Relaxed structures: Ba4N2HI

In Ba4N2HI, one I atom in 4 was replaced by S, Cl or Se. All runs used one cell of 32 atoms, in which the atoms and the lattice relaxed.

Ba4N2HI (R-3m), relaxed in PBEsol:
{"group": "R-3m", "cell": {"a": 4.049, "c": 45.085}, "sites": [["Ba", "6c", 0, 0, 0.1065], ["Ba", "6c", 0, 0, 0.3749], ["H", "3a", 0, 0, 0], ["I", "3b", 0, 0, 0.5], ["N", "6c", 0, 0, 0.2591]]}

Ba4N2HI (R-3m), relaxed in HSE06:
{"group": "R-3m", "cell": {"a": 4.103, "c": 45.681}, "sites": [["Ba", "6c", 0, 0, 0.1063], ["Ba", "6c", 0, 0, 0.3757], ["H", "3a", 0, 0, 0], ["I", "3b", 0, 0, 0.5], ["N", "6c", 0, 0, 0.2589]]}

S substituting for I in Ba4N2HI (R-3m), 1 in 4, spin-polarized, relaxed in r2SCAN:
{"group": "R-3m", "cell": {"a": 8.289, "c": 44.152}, "sites": [["Ba", "6c", 0, 0, 0.1247], ["Ba", "6c", 0, 0, 0.3931], ["Ba", "18h", 0.0052, 0.5026, 0.8768], ["Ba", "18h", 0.0171, 0.5086, 0.6106], ["H", "3b", 0, 0, 0.5], ["H", "9d", 0, 0.5, 0.5], ["I", "9e", 0, 0.5, 0], ["N", "6c", 0, 0, 0.2417], ["N", "18h", 0.0021, 0.501, 0.7579], ["S", "3a", 0, 0, 0]]}

S substituting for I in Ba4N2HI (R-3m), 1 in 4, spin-polarized, relaxed in PBEsol:
{"group": "R-3m", "cell": {"a": 8.151, "c": 43.626}, "sites": [["Ba", "6c", 0, 0, 0.125], ["Ba", "6c", 0, 0, 0.3931], ["Ba", "18h", 0.0053, 0.5027, 0.8763], ["Ba", "18h", 0.0164, 0.5082, 0.6107], ["H", "3b", 0, 0, 0.5], ["H", "9d", 0, 0.5, 0.5], ["I", "9e", 0, 0.5, 0], ["N", "6c", 0, 0, 0.2418], ["N", "18h", 0.002, 0.501, 0.7581], ["S", "3a", 0, 0, 0]]}

S substituting for I in Ba4N2HI (R-3m), 1 in 4, spin-polarized, relaxed in HSE06:
{"group": "R-3m", "cell": {"a": 8.278, "c": 44.15}, "sites": [["Ba", "6c", 0, 0, 0.1073], ["Ba", "6c", 0, 0, 0.3756], ["Ba", "18h", 0.0021, 0.501, 0.3773], ["Ba", "18h", 0.0185, 0.5093, 0.1107], ["H", "3a", 0, 0, 0], ["H", "9e", 0, 0.5, 0], ["I", "9d", 0, 0.5, 0.5], ["N", "6c", 0, 0, 0.2574], ["N", "18h", 0.0007, 0.5003, 0.2578], ["S", "3b", 0, 0, 0.5]]}

Cl substituting for I in Ba4N2HI (R-3m), 1 in 4, relaxed in r2SCAN:
{"group": "R-3m", "cell": {"a": 8.203, "c": 45.233}, "sites": [["Ba", "6c", 0, 0, 0.1248], ["Ba", "6c", 0, 0, 0.3936], ["Ba", "18h", 0.0024, 0.5012, 0.8759], ["Ba", "18h", 0.0064, 0.5032, 0.608], ["Cl", "3a", 0, 0, 0], ["H", "3b", 0, 0, 0.5], ["H", "9d", 0, 0.5, 0.5], ["I", "9e", 0, 0.5, 0], ["N", "6c", 0, 0, 0.2426], ["N", "18h", 0.0013, 0.5007, 0.7584]]}

Cl substituting for I in Ba4N2HI (R-3m), 1 in 4, relaxed in PBEsol:
{"group": "R-3m", "cell": {"a": 8.073, "c": 44.669}, "sites": [["Ba", "6c", 0, 0, 0.1066], ["Ba", "6c", 0, 0, 0.3748], ["Ba", "18h", 0.0024, 0.5012, 0.3756], ["Ba", "18h", 0.0064, 0.5032, 0.1081], ["Cl", "3b", 0, 0, 0.5], ["H", "3a", 0, 0, 0], ["H", "9e", 0, 0.5, 0], ["I", "9d", 0, 0.5, 0.5], ["N", "6c", 0, 0, 0.2571], ["N", "18h", 0.0009, 0.5004, 0.2586]]}

Cl substituting for I in Ba4N2HI (R-3m), 1 in 4, relaxed in HSE06:
{"group": "R-3m", "cell": {"a": 8.182, "c": 45.247}, "sites": [["Ba", "6c", 0, 0, 0.1243], ["Ba", "6c", 0, 0, 0.3935], ["Ba", "18h", 0.0022, 0.5011, 0.8763], ["Ba", "18h", 0.0058, 0.5029, 0.6079], ["Cl", "3a", 0, 0, 0], ["H", "3b", 0, 0, 0.5], ["H", "9d", 0, 0.5, 0.5], ["I", "9e", 0, 0.5, 0], ["N", "6c", 0, 0, 0.2423], ["N", "18h", 0.0016, 0.5008, 0.7582]]}

Se substituting for I in Ba4N2HI (R-3m), 1 in 4, spin-polarized, relaxed in r2SCAN:
{"group": "R-3m", "cell": {"a": 8.292, "c": 44.376}, "sites": [["Ba", "6c", 0, 0, 0.1247], ["Ba", "6c", 0, 0, 0.3931], ["Ba", "18h", 0.0039, 0.5019, 0.8764], ["Ba", "18h", 0.0132, 0.5066, 0.6098], ["H", "3b", 0, 0, 0.5], ["H", "9d", 0, 0.5, 0.5], ["I", "9e", 0, 0.5, 0], ["N", "6c", 0, 0, 0.2414], ["N", "18h", 0.0009, 0.5005, 0.7583], ["Se", "3a", 0, 0, 0]]}

Se substituting for I in Ba4N2HI (R-3m), 1 in 4, spin-polarized, relaxed in PBEsol:
{"group": "R-3m", "cell": {"a": 8.152, "c": 43.861}, "sites": [["Ba", "6c", 0, 0, 0.125], ["Ba", "6c", 0, 0, 0.393], ["Ba", "18h", 0.0038, 0.5019, 0.876], ["Ba", "18h", 0.0124, 0.5062, 0.6098], ["H", "3b", 0, 0, 0.5], ["H", "9d", 0, 0.5, 0.5], ["I", "9e", 0, 0.5, 0], ["N", "6c", 0, 0, 0.2415], ["N", "18h", 0.0008, 0.5004, 0.7585], ["Se", "3a", 0, 0, 0]]}

Se substituting for I in Ba4N2HI (R-3m), 1 in 4, spin-polarized, relaxed in HSE06:
{"group": "R-3m", "cell": {"a": 8.28, "c": 44.378}, "sites": [["Ba", "6c", 0, 0, 0.1243], ["Ba", "6c", 0, 0, 0.3927], ["Ba", "18h", 0.0011, 0.5006, 0.877], ["Ba", "18h", 0.0145, 0.5073, 0.6099], ["H", "3b", 0, 0, 0.5], ["H", "9d", 0, 0.5, 0.5], ["I", "9e", 0, 0.5, 0], ["N", "6c", 0, 0, 0.242], ["N", "18h", 0.0002, 0.5001, 0.2418], ["Se", "3a", 0, 0, 0]]}
